Relaxed structures from a DFT study of the Lomer edge dislocation in AlP (F-43m)

They can include metastable forms and reference structures, such as a clean host or a free molecule. Learned potentials proposed many of the starting structures, and made any amorphous part.

A clean dipole's atoms and cell (140 Al and 140 P atoms), relaxed in r2SCAN:
280
Lattice="19.6904 -19.3644 -1.8932 18.8618 19.3644 1.8851 0 0 7.7474" pbc="T T T"
Al 15.81 -2.227 -0.137
Al 19.953 -18.673 0.05
P 18.087 -17.284 0.042
Al 16.527 -13.207 0.027
Al 20.402 -13.157 0.038
Al 24.255 -13.11 0.048
P 14.625 -11.848 0.013
P 18.473 -11.831 0.027
P 22.34 -11.713 0.037
Al 12.725 -7.915 0.014
Al 16.597 -7.924 -0.015
Al 8.887 -7.812 0.027
Al 20.382 -7.662 0.011
P 14.66 -6.644 -0.039
P 10.835 -6.542 0.043
P 7.041 -6.382 0.035
P 18.371 -6.401 -0.017
P 22.187 -6.139 0.021
Al 5.593 -2.118 0.008
Al 19.522 -2.103 -0.001
Al 32.65 -2.021 0.003
Al 23.427 -1.897 0.035
Al 28.615 -1.51 0.036
P 3.807 -0.661 0.017
P 7.572 -0.726 0.01
P 17.459 -0.678 -0.019
P 34.688 -0.665 -0.004
P 21.23 -0.583 -0.007
P 30.856 -0.563 -0.042
P 26.227 -11.714 0.053
Al 24.267 -7.38 0.052
Al 28.151 -7.34 0.06
P 30.15 -5.975 0.093
P 26.181 -5.865 0.078
Al 12.546 -2.611 0.129
P 24.82 -0.099 0.054
Al 9.095 -2.418 0.244
Al 27.168 0.734 0.756
P 10.924 -1.185 1.071
Al 12.665 0.57 1.609
P 16.245 -3.698 1.753
P 29.228 2.094 1.809
P 25.963 2.474 1.825
Al 14.687 -5.397 1.896
Al 18.24 -5.027 1.889
P 12.825 -4.083 1.897
P 19.93 -3.459 1.937
Al 8.148 0.614 1.933
Al 16.776 0.644 1.878
Al 20.643 0.734 1.918
Al 34.951 0.688 1.932
Al 31.11 0.778 1.898
P 14.612 1.983 1.864
P 2.277 2.091 1.942
P 18.581 2.11 1.914
P 33.118 2.105 1.917
P 22.231 2.384 1.929
Al 12.338 6.145 1.923
Al 16.265 6.234 1.899
Al 31.54 6.195 1.888
Al 20.097 6.315 1.909
Al 23.931 6.338 1.902
Al 27.746 6.357 1.884
P 10.399 7.611 1.937
P 14.27 7.586 1.917
P 29.691 7.63 1.898
P 18.156 7.668 1.903
P 22.001 7.687 1.911
P 25.825 7.691 1.902
Al 23.955 11.68 1.905
Al 16.319 11.789 1.909
Al 20.186 11.776 1.897
Al 12.38 11.905 1.948
P 22.143 13.149 1.899
P 14.427 13.197 1.913
P 18.304 13.164 1.9
Al 16.843 17.294 1.898
Al 20.683 17.29 1.899
P 18.845 18.698 1.892
Al 18.292 -15.924 1.974
Al 22.163 -15.903 1.984
P 16.412 -14.549 1.96
P 20.271 -14.529 1.973
P 24.159 -14.513 1.987
Al 10.808 -10.453 1.952
Al 14.654 -10.545 1.956
Al 18.529 -10.488 1.963
Al 22.387 -10.315 1.975
Al 26.232 -10.262 1.987
P 12.755 -9.177 1.961
P 16.577 -9.192 1.954
P 20.4 -9.022 1.957
P 24.293 -8.83 1.983
P 28.157 -8.81 1.99
Al 10.824 -5.256 1.988
Al 7.043 -5.107 1.997
Al 22.044 -4.75 1.96
Al 30.17 -4.481 2.013
Al 26.132 -4.359 2.006
P 5.381 -3.487 1.95
P 32.366 -3.368 1.952
P 23.853 -3.254 1.973
Al 4.156 0.697 1.95
Al 24.162 1.055 1.98
P 10.385 1.883 1.955
P 6.235 2.045 1.958
Al 8.459 6.178 1.952
P 8.982 -3.848 2.077
P 28.22 -2.89 2.079
P 11.019 -1.474 3.215
Al 29.515 3.497 3.698
Al 12.857 -2.889 3.847
Al 15.982 -2.598 3.776
P 17.22 -0.698 3.836
P 12.902 -0.536 3.754
P 24.863 -0.164 3.845
Al 14.456 3.411 3.801
Al 18.374 3.489 3.844
Al 33.313 3.453 3.84
Al 25.978 3.686 3.814
P 16.353 4.833 3.831
P 31.456 4.851 3.797
P 24.018 5.011 3.829
P 27.802 5.078 3.814
Al 18.165 9.038 3.838
Al 21.993 9.034 3.836
Al 25.81 8.988 3.838
P 16.237 10.402 3.844
P 20.103 10.422 3.834
Al 18.459 14.529 3.839
Al 22.276 14.505 3.837
Al 14.555 14.577 3.847
P 16.594 15.93 3.836
P 20.443 15.926 3.836
Al 19.968 -18.674 3.924
P 18.112 -17.278 3.916
Al 16.518 -13.216 3.899
Al 20.4 -13.164 3.908
Al 24.252 -13.11 3.923
P 14.603 -11.876 3.881
P 18.469 -11.845 3.891
P 22.337 -11.718 3.912
P 26.216 -11.702 3.927
Al 12.739 -7.887 3.893
Al 16.58 -7.88 3.895
Al 8.881 -7.809 3.906
Al 20.364 -7.642 3.886
Al 24.269 -7.382 3.917
Al 28.151 -7.343 3.925
P 14.652 -6.565 3.903
P 10.829 -6.541 3.919
P 18.353 -6.357 3.852
P 22.189 -6.139 3.9
P 30.146 -5.971 3.924
P 26.185 -5.865 3.925
Al 5.619 -2.112 3.882
Al 19.448 -2.121 3.868
Al 32.643 -2.012 3.885
Al 23.377 -1.86 3.888
P 3.825 -0.661 3.887
P 7.635 -0.733 3.883
P 34.689 -0.664 3.874
P 21.137 -0.581 3.865
P 30.838 -0.565 3.856
Al 10.406 3.274 3.903
Al 6.379 3.443 3.891
Al 22.126 3.663 3.87
P 8.439 4.734 3.905
P 12.377 4.699 3.869
P 20.168 4.987 3.853
Al 14.273 9.014 3.856
Al 10.392 9.066 3.875
P 27.757 10.267 3.85
P 23.925 10.376 3.853
P 12.352 10.464 3.873
P 7.042 -6.372 3.961
Al 9.068 -2.52 4.007
Al 28.575 -1.515 4.157
Al 27.748 0.708 5.439
P 14.669 2.009 5.736
P 29.485 2.291 5.711
Al 23.918 6.36 5.739
P 16.41 -14.547 5.842
Al 14.653 -10.555 5.813
Al 10.809 -10.461 5.818
Al 18.546 -10.507 5.825
Al 22.393 -10.311 5.844
P 12.754 -9.186 5.818
P 16.595 -9.228 5.802
P 20.403 -9.024 5.82
Al 14.543 -5.275 5.843
Al 18.235 -5.043 5.807
Al 22.047 -4.736 5.831
P 16.233 -3.712 5.803
P 5.39 -3.479 5.82
P 19.916 -3.459 5.81
P 32.369 -3.384 5.822
P 23.863 -3.24 5.832
Al 8.126 0.576 5.829
Al 12.746 0.621 5.844
Al 16.807 0.63 5.804
Al 4.163 0.691 5.826
Al 20.678 0.738 5.804
Al 34.989 0.688 5.806
Al 31.217 0.784 5.767
Al 24.271 1.003 5.778
P 6.246 2.042 5.827
P 2.29 2.091 5.816
P 18.608 2.107 5.774
P 33.185 2.128 5.791
P 22.318 2.346 5.795
P 26.095 2.404 5.776
Al 8.444 6.2 5.822
Al 12.343 6.156 5.802
Al 16.26 6.234 5.772
Al 31.513 6.157 5.751
Al 20.087 6.325 5.783
Al 27.753 6.344 5.759
P 10.398 7.616 5.813
P 14.272 7.592 5.795
P 29.688 7.621 5.766
P 18.147 7.674 5.777
P 21.989 7.7 5.764
P 25.831 7.686 5.767
Al 23.956 11.684 5.804
Al 16.319 11.786 5.782
Al 20.187 11.772 5.775
Al 12.378 11.906 5.803
P 22.141 13.147 5.774
P 14.427 13.195 5.784
P 18.304 13.161 5.776
Al 16.846 17.295 5.77
Al 20.693 17.29 5.771
P 18.852 18.698 5.767
Al 18.29 -15.923 5.853
Al 22.16 -15.901 5.86
P 20.267 -14.526 5.85
P 24.157 -14.515 5.86
Al 26.236 -10.26 5.865
P 24.299 -8.823 5.859
P 28.158 -8.801 5.866
Al 10.802 -5.263 5.855
Al 7.123 -5.013 5.884
Al 30.207 -4.575 5.89
Al 26.125 -4.423 5.879
P 12.654 -3.897 5.907
P 10.424 1.738 5.862
P 9.091 -3.704 5.998
P 28.266 -3.104 5.957
P 13.846 -0.762 7.537
Al 14.469 3.411 7.696
Al 18.368 3.477 7.715
Al 29.524 3.523 7.715
Al 33.31 3.454 7.735
Al 22.12 3.656 7.72
Al 25.88 3.772 7.668
P 8.425 4.746 7.749
P 12.375 4.692 7.728
P 16.356 4.835 7.706
P 31.462 4.867 7.709
P 20.16 4.979 7.716
P 23.951 5.08 7.681
P 27.779 5.08 7.697
Al 14.268 9.022 7.733
Al 18.162 9.038 7.715
Al 21.992 9.009 7.715
Al 25.809 8.977 7.709
Al 10.391 9.072 7.75
P 27.758 10.257 7.722
P 16.235 10.404 7.721
P 20.108 10.412 7.711
P 23.915 10.35 7.724
P 12.344 10.48 7.747
Al 18.465 14.532 7.71
Al 22.286 14.504 7.708
Al 14.563 14.575 7.719
P 16.599 15.931 7.708
P 20.453 15.927 7.709
Al 10.377 3.29 7.763
Al 6.375 3.44 7.764

A clean dipole's atoms and cell (140 Al and 140 P atoms), relaxed in r2SCAN:
280
Lattice="19.8026 -19.3482 -1.9202 18.845 19.3482 1.9877 0 0 7.7474" pbc="T T T"
Al 19.648 -18.679 0.035
P 17.76 -17.289 0.037
P 21.648 -17.282 0.036
Al 16.256 -13.172 0.046
Al 20.107 -13.138 0.037
Al 23.96 -13.105 0.031
P 18.191 -11.792 0.045
P 22.051 -11.704 0.032
P 25.931 -11.691 0.029
Al 20.067 -7.619 0.036
Al 23.986 -7.404 0.024
Al 27.918 -7.407 0.022
P 6.726 -6.364 0.045
P 18.085 -6.325 0.046
P 21.932 -6.136 0.028
P 29.929 -6.049 0.035
P 25.939 -5.917 0.022
Al 9.234 -2.424 0.049
Al 15.651 -2.438 0.046
Al 5.399 -2.143 0.035
Al 23.168 -1.876 0.035
P 13.675 -1.211 0.033
P 7.45 -0.826 0.023
P 3.527 -0.714 0.023
P 21.014 -0.617 0.05
P 14.382 -11.783 0.063
Al 8.577 -7.777 0.054
Al 12.43 -7.813 0.062
Al 16.248 -7.777 0.051
P 10.503 -6.529 0.056
P 14.321 -6.475 0.055
Al 11.809 -2.643 0.092
Al 19.27 -2.133 0.055
Al 36.294 -2.095 0.083
Al 32.401 -2.037 0.081
P 17.247 -0.757 0.058
P 34.421 -0.687 0.081
P 30.556 -0.592 0.086
P 11.371 1.14 0.866
Al 23.798 0.872 1.798
Al 29.968 -4.578 1.946
Al 25.882 -4.441 1.945
P 23.624 -3.273 1.949
P 27.989 -2.991 1.886
Al 13.228 0.104 1.898
P 9.584 1.938 1.865
P 5.752 2.029 1.95
Al 12.029 6.06 1.95
Al 8.044 6.197 1.946
Al 18.015 -15.921 1.97
Al 21.869 -15.908 1.971
P 16.142 -14.533 1.975
P 19.98 -14.516 1.972
P 23.863 -14.507 1.966
Al 14.391 -10.451 1.994
Al 18.229 -10.433 1.981
Al 22.093 -10.306 1.967
Al 25.95 -10.259 1.956
P 12.477 -9.126 1.997
P 16.305 -9.106 1.988
P 20.126 -8.994 1.973
P 27.921 -8.855 1.958
P 24.016 -8.83 1.959
Al 10.452 -5.223 1.995
Al 14.198 -5.182 2.002
Al 6.808 -5.029 1.983
Al 17.921 -4.997 1.997
Al 21.764 -4.758 1.968
P 12.309 -3.89 2.023
P 8.686 -3.73 1.975
P 15.961 -3.683 2.016
P 5.064 -3.489 1.973
P 19.684 -3.472 1.99
P 32.121 -3.401 2.005
Al 7.576 0.518 1.962
Al 16.775 0.575 1.998
Al 3.727 0.659 1.957
Al 20.504 0.71 1.985
Al 34.595 0.683 2.02
Al 30.671 0.753 2.033
P 14.703 1.918 2.004
P 18.514 2.107 1.989
P 32.7 2.099 2.031
P 22.111 2.407 1.96
Al 15.985 6.163 1.982
Al 19.83 6.308 2.001
Al 23.708 6.279 2.012
P 10.064 7.539 1.952
P 13.97 7.507 1.972
P 17.865 7.623 1.996
P 21.768 7.62 2.008
P 25.538 7.687 2.036
P 29.419 7.665 2.047
Al 15.999 11.735 1.984
Al 19.892 11.723 2.004
Al 23.647 11.69 2.026
Al 12.065 11.815 1.964
P 14.087 13.145 1.979
P 17.982 13.101 1.996
P 21.808 13.127 2.016
Al 20.365 17.253 2.009
P 18.487 18.649 2.005
P 26.724 2.156 2.125
P 28.956 2.466 2.097
Al 31.286 6.273 2.068
Al 27.484 6.416 2.057
Al 26.61 0.281 3.645
Al 10.012 3.295 3.848
Al 19.689 -18.683 3.908
P 17.828 -17.281 3.91
P 21.668 -17.279 3.91
Al 16.245 -13.181 3.919
Al 20.101 -13.141 3.911
Al 23.958 -13.107 3.902
P 14.384 -11.775 3.932
P 18.182 -11.797 3.916
P 22.047 -11.705 3.905
P 25.929 -11.691 3.882
Al 8.576 -7.781 3.928
Al 12.431 -7.816 3.931
Al 16.253 -7.787 3.931
Al 20.084 -7.627 3.914
Al 23.989 -7.403 3.893
Al 27.921 -7.405 3.891
P 10.502 -6.535 3.93
P 14.327 -6.488 3.937
P 6.73 -6.36 3.926
P 18.101 -6.348 3.922
P 21.938 -6.132 3.911
P 29.931 -6.042 3.872
P 25.941 -5.917 3.873
Al 11.735 -2.612 3.925
Al 9.17 -2.453 3.915
Al 15.495 -2.346 3.922
Al 5.392 -2.138 3.91
Al 19.219 -2.136 3.925
Al 36.287 -2.095 3.946
Al 23.083 -1.984 3.888
Al 32.381 -2.03 3.939
Al 28.399 -1.71 3.945
P 13.468 -1.053 3.921
P 7.437 -0.811 3.921
P 17.181 -0.756 3.94
P 3.52 -0.711 3.895
P 20.969 -0.625 3.924
P 24.331 -0.026 3.859
Al 14.273 3.261 3.93
Al 5.955 3.405 3.887
Al 18.162 3.451 3.93
Al 25.87 3.644 3.929
Al 21.918 3.656 3.939
P 12.107 4.565 3.881
P 8.025 4.73 3.865
P 16.114 4.774 3.927
P 23.867 4.91 3.92
P 19.953 4.961 3.929
Al 13.969 8.933 3.906
Al 10.058 8.992 3.882
Al 17.867 8.998 3.93
P 15.919 10.348 3.922
P 19.824 10.346 3.944
P 12.032 10.384 3.894
Al 14.22 14.523 3.922
Al 18.134 14.482 3.935
P 16.245 15.878 3.933
P 20.096 15.889 3.944
P 34.41 -0.688 3.953
P 30.533 -0.572 3.987
Al 33.039 3.456 3.962
P 31.255 4.941 4.008
P 27.55 5.173 4.026
Al 21.739 8.964 3.954
Al 25.504 9 3.971
Al 29.377 8.962 3.992
P 27.439 10.258 3.978
P 23.608 10.357 3.963
Al 21.962 14.493 3.953
Al 29.311 3.688 4.097
Al 21.86 -15.907 5.847
P 19.973 -14.515 5.849
P 23.846 -14.502 5.843
Al 22.099 -10.305 5.843
Al 25.963 -10.273 5.83
P 27.927 -8.855 5.83
P 24.029 -8.833 5.832
Al 17.929 -4.995 5.845
Al 21.777 -4.74 5.847
Al 30.008 -4.66 5.829
Al 25.883 -4.496 5.818
P 15.966 -3.685 5.827
P 5.066 -3.49 5.845
P 23.649 -3.247 5.844
P 28.046 -3.205 5.79
Al 7.599 0.581 5.848
Al 3.734 0.657 5.833
P 5.737 2.034 5.829
P 9.617 1.975 5.842
Al 12.029 6.056 5.826
Al 8.045 6.2 5.788
P 10.065 7.54 5.81
P 13.97 7.504 5.838
Al 12.063 11.818 5.821
Al 18.011 -15.921 5.852
P 16.139 -14.532 5.861
Al 14.39 -10.455 5.873
Al 18.232 -10.439 5.854
P 12.487 -9.115 5.872
P 16.307 -9.114 5.868
P 20.128 -8.998 5.85
Al 10.464 -5.222 5.864
Al 14.184 -5.163 5.864
Al 6.82 -5.017 5.862
P 12.297 -3.856 5.863
P 8.708 -3.718 5.867
P 19.692 -3.466 5.858
P 32.117 -3.393 5.877
Al 13.088 0.111 5.933
Al 16.692 0.572 5.879
Al 20.447 0.698 5.866
Al 34.711 0.667 5.892
Al 30.94 0.784 5.928
Al 23.949 1.068 5.938
P 14.575 1.916 5.885
P 18.441 2.093 5.866
P 32.898 2.113 5.903
P 25.878 2.308 5.859
P 22.034 2.362 5.874
Al 15.989 6.165 5.866
Al 23.746 6.232 5.889
Al 19.837 6.309 5.861
Al 31.288 6.286 5.932
P 17.87 7.624 5.864
P 21.795 7.591 5.884
P 25.521 7.705 5.918
P 29.409 7.662 5.94
Al 16 11.734 5.862
Al 19.889 11.727 5.878
Al 23.653 11.69 5.902
P 14.088 13.144 5.859
P 17.981 13.104 5.873
P 21.811 13.125 5.889
Al 20.36 17.254 5.879
P 18.48 18.649 5.878
P 29.191 2.281 5.993
Al 27.452 6.436 5.964
Al 27.503 0.634 6.422
P 10.785 0.239 6.654
Al 28.365 -1.632 7.584
P 7.948 4.829 7.735
P 24.739 -0.176 7.764
Al 14.188 3.262 7.823
Al 5.941 3.423 7.759
Al 9.893 3.415 7.757
Al 18.133 3.453 7.799
Al 21.857 3.691 7.778
P 12.05 4.62 7.764
P 16.073 4.762 7.799
P 19.905 4.986 7.802
Al 13.96 8.933 7.778
Al 10.06 8.984 7.756
Al 17.871 8.993 7.804
Al 21.735 8.964 7.813
P 15.918 10.34 7.795
P 19.822 10.347 7.811
P 12.023 10.394 7.766
P 23.603 10.357 7.838
Al 14.22 14.535 7.794
Al 18.134 14.487 7.81
Al 21.963 14.492 7.825
P 16.245 15.888 7.807
P 20.099 15.893 7.817
Al 25.806 3.54 7.872
Al 33.036 3.455 7.851
Al 29.339 3.703 7.853
P 23.848 4.891 7.853
P 31.269 4.962 7.87
P 27.494 5.091 7.878
Al 25.501 9.008 7.856
Al 29.39 8.98 7.865
P 27.44 10.259 7.854

A clean dipole's atoms and cell (140 Al and 140 P atoms), relaxed in r2SCAN:
280
Lattice="19.1978 -19.4387 -1.9373 19.1981 19.4387 1.9364 0 0 7.7474" pbc="T T T"
Al 19.215 -17.383 0.001
P 21.235 -15.994 0
P 17.401 -15.941 0
Al 23.576 -11.865 0
Al 19.735 -11.829 0
Al 15.974 -11.711 0.001
Al 12.188 -11.532 0.001
P 25.58 -10.509 0
P 17.9 -10.377 0.001
P 21.677 -10.435 0
P 10.236 -10.277 0.001
P 14.137 -10.288 0.001
Al 8.31 -6.418 0.001
Al 12.162 -6.418 0.001
Al 15.95 -6.332 0.001
Al 19.677 -6.245 0
Al 23.538 -6.238 0
Al 27.469 -6.16 0
Al 31.4 -6.16 0
P 10.236 -5.157 0.001
P 6.446 -5.042 0.001
P 14.026 -5.042 0.001
P 17.745 -4.851 0
P 21.563 -4.842 0
P 25.45 -4.792 0
P 33.418 -4.793 0
P 29.434 -4.679 0
Al 8.966 -1.185 0.001
Al 11.507 -1.184 0.001
Al 5.328 -0.789 0.001
Al 15.144 -0.789 0
Al 1.464 -0.718 0.001
Al 19.009 -0.717 0
Al 22.911 -0.677 0
Al 35.958 -0.677 0
Al 26.864 -0.591 0
Al 32.005 -0.591 0
P 18.816 -18.731 1.937
Al 17.642 -14.576 1.937
Al 21.465 -14.625 1.937
P 23.478 -13.263 1.937
P 19.608 -13.2 1.937
P 15.897 -13.042 1.937
Al 25.574 -9.072 1.937
Al 10.236 -8.978 1.938
Al 14.125 -8.988 1.937
Al 17.907 -9.033 1.937
Al 21.687 -9.041 1.937
P 8.287 -7.719 1.938
P 12.186 -7.719 1.938
P 16.026 -7.652 1.937
P 19.782 -7.617 1.937
P 23.624 -7.646 1.937
P 27.505 -7.6 1.937
Al 10.236 -3.854 1.937
Al 6.563 -3.726 1.938
Al 13.909 -3.725 1.937
Al 17.534 -3.492 1.937
Al 21.364 -3.464 1.937
Al 25.312 -3.392 1.937
Al 33.557 -3.392 1.937
Al 29.434 -3.248 1.937
P 8.438 -2.43 1.937
P 12.034 -2.43 1.937
P 4.897 -2.121 1.938
P 15.575 -2.121 1.937
P 19.368 -2.067 1.937
P 23.241 -2.042 1.937
P 35.627 -2.042 1.937
P 27.255 -1.946 1.937
P 31.614 -1.946 1.937
Al 7.888 1.848 1.938
Al 12.585 1.848 1.937
Al 3.897 2.016 1.938
Al 16.576 2.016 1.937
Al 20.456 2.056 1.937
Al 24.259 2.118 1.937
Al 34.61 2.118 1.937
Al 27.79 2.587 1.937
Al 31.079 2.587 1.937
P 10.236 2.988 1.938
P 6.004 3.343 1.938
P 14.468 3.343 1.938
P 18.436 3.445 1.937
P 22.27 3.497 1.937
P 25.833 3.793 1.937
P 33.036 3.793 1.937
P 29.435 4.153 1.937
Al 8.3 7.434 1.938
Al 12.173 7.434 1.937
Al 16.094 7.574 1.937
Al 19.936 7.609 1.937
Al 23.697 7.728 1.937
Al 27.483 7.906 1.937
P 10.236 8.91 1.937
P 14.091 8.93 1.937
P 17.993 9.003 1.937
P 21.77 9.061 1.937
P 25.534 9.15 1.937
Al 23.72 13.106 1.937
Al 16.132 13.201 1.937
Al 19.993 13.193 1.937
P 18.107 14.597 1.937
P 21.926 14.587 1.937
Al 19.215 -17.383 3.874
P 21.235 -15.994 3.874
P 17.401 -15.941 3.874
Al 23.576 -11.865 3.874
Al 19.735 -11.829 3.874
Al 15.974 -11.711 3.874
Al 12.188 -11.532 3.874
P 25.58 -10.509 3.874
P 17.9 -10.377 3.874
P 21.677 -10.435 3.874
P 10.236 -10.277 3.874
P 14.137 -10.288 3.874
Al 8.31 -6.417 3.874
Al 12.162 -6.417 3.874
Al 15.95 -6.332 3.874
Al 19.677 -6.245 3.874
Al 23.538 -6.238 3.874
Al 27.469 -6.16 3.874
Al 31.4 -6.16 3.874
P 10.236 -5.156 3.874
P 6.446 -5.041 3.874
P 14.026 -5.041 3.874
P 17.745 -4.851 3.874
P 21.563 -4.842 3.874
P 25.45 -4.792 3.874
P 33.418 -4.793 3.874
P 29.434 -4.679 3.874
Al 8.966 -1.185 3.874
Al 11.506 -1.185 3.874
Al 5.329 -0.789 3.875
Al 15.143 -0.789 3.874
Al 1.464 -0.718 3.875
Al 19.009 -0.717 3.874
Al 22.91 -0.677 3.874
Al 35.958 -0.677 3.874
Al 26.864 -0.591 3.874
Al 32.005 -0.591 3.874
P 7.403 0.552 3.874
P 13.069 0.552 3.874
P 3.509 0.671 3.875
P 16.963 0.671 3.874
P 20.854 0.708 3.874
P 24.759 0.778 3.874
P 34.11 0.778 3.874
P 28.312 1.284 3.874
P 30.557 1.284 3.874
Al 10.236 4.465 3.874
Al 6.175 4.727 3.874
Al 14.297 4.727 3.874
Al 18.206 4.814 3.874
Al 22.029 4.863 3.874
Al 25.723 5.123 3.874
Al 33.145 5.123 3.874
Al 29.435 5.408 3.874
P 8.279 5.983 3.874
P 12.194 5.983 3.874
P 16.192 6.175 3.874
P 20.063 6.238 3.874
P 23.774 6.397 3.874
P 27.486 6.617 3.874
P 31.383 6.617 3.874
Al 10.236 10.358 3.874
Al 14.097 10.366 3.874
Al 17.984 10.397 3.874
Al 21.763 10.405 3.874
Al 25.545 10.451 3.874
P 12.166 11.839 3.874
P 16.046 11.792 3.874
P 19.888 11.821 3.874
P 23.644 11.786 3.874
Al 22.136 15.946 3.874
Al 18.306 15.975 3.874
P 20.302 17.371 3.874
P 18.816 -18.731 5.811
Al 17.642 -14.576 5.811
Al 21.465 -14.625 5.811
P 23.478 -13.263 5.811
P 19.608 -13.2 5.811
P 15.897 -13.042 5.811
Al 25.574 -9.072 5.811
Al 10.236 -8.978 5.811
Al 14.125 -8.988 5.811
Al 17.907 -9.033 5.811
Al 21.687 -9.041 5.811
P 8.287 -7.719 5.811
P 12.186 -7.719 5.811
P 16.026 -7.652 5.811
P 19.782 -7.617 5.811
P 23.624 -7.646 5.811
P 27.505 -7.6 5.811
Al 10.236 -3.854 5.811
Al 6.563 -3.726 5.811
Al 13.909 -3.725 5.811
Al 17.534 -3.492 5.811
Al 21.364 -3.464 5.811
Al 25.312 -3.392 5.811
Al 33.557 -3.392 5.811
Al 29.434 -3.248 5.811
P 8.438 -2.43 5.811
P 12.034 -2.43 5.811
P 4.897 -2.121 5.811
P 15.575 -2.121 5.811
P 19.368 -2.067 5.811
P 23.241 -2.042 5.811
P 35.627 -2.043 5.811
P 27.255 -1.946 5.811
P 31.614 -1.946 5.811
Al 7.888 1.848 5.811
Al 12.585 1.848 5.811
Al 3.897 2.016 5.811
Al 16.576 2.016 5.811
Al 20.456 2.056 5.811
Al 24.259 2.118 5.811
Al 34.61 2.118 5.811
Al 27.79 2.587 5.811
Al 31.079 2.587 5.811
P 10.236 2.988 5.811
P 6.004 3.343 5.811
P 14.468 3.343 5.811
P 18.436 3.445 5.811
P 22.27 3.497 5.811
P 25.833 3.793 5.811
P 33.036 3.793 5.811
P 29.435 4.153 5.811
Al 8.3 7.434 5.811
Al 12.173 7.434 5.811
Al 16.094 7.574 5.811
Al 19.936 7.609 5.811
Al 23.697 7.728 5.811
Al 27.483 7.906 5.811
P 10.236 8.91 5.811
P 14.091 8.93 5.811
P 17.993 9.003 5.811
P 21.77 9.061 5.811
P 25.534 9.15 5.811
Al 23.721 13.106 5.811
Al 16.132 13.201 5.811
Al 19.993 13.193 5.811
P 18.107 14.597 5.811
P 21.926 14.587 5.811
P 7.402 0.552 7.748
P 13.07 0.552 7.748
P 3.509 0.671 7.748
P 16.963 0.672 7.748
P 20.855 0.708 7.748
P 24.759 0.778 7.748
P 34.11 0.778 7.747
P 28.312 1.284 7.748
P 30.557 1.284 7.748
Al 10.236 4.465 7.748
Al 6.175 4.727 7.748
Al 14.297 4.727 7.748
Al 18.206 4.814 7.748
Al 22.029 4.863 7.748
Al 25.723 5.123 7.748
Al 33.145 5.123 7.748
Al 29.435 5.408 7.748
P 8.279 5.983 7.748
P 12.194 5.983 7.748
P 16.192 6.175 7.748
P 20.063 6.238 7.748
P 23.774 6.397 7.748
P 27.486 6.617 7.748
P 31.383 6.617 7.748
Al 10.236 10.358 7.748
Al 14.097 10.366 7.748
Al 17.984 10.397 7.748
Al 21.763 10.405 7.748
Al 25.545 10.451 7.748
P 12.166 11.839 7.748
P 16.046 11.792 7.748
P 19.888 11.821 7.748
P 23.644 11.786 7.748
Al 22.136 15.946 7.748
Al 18.306 15.975 7.748
P 20.302 17.371 7.748
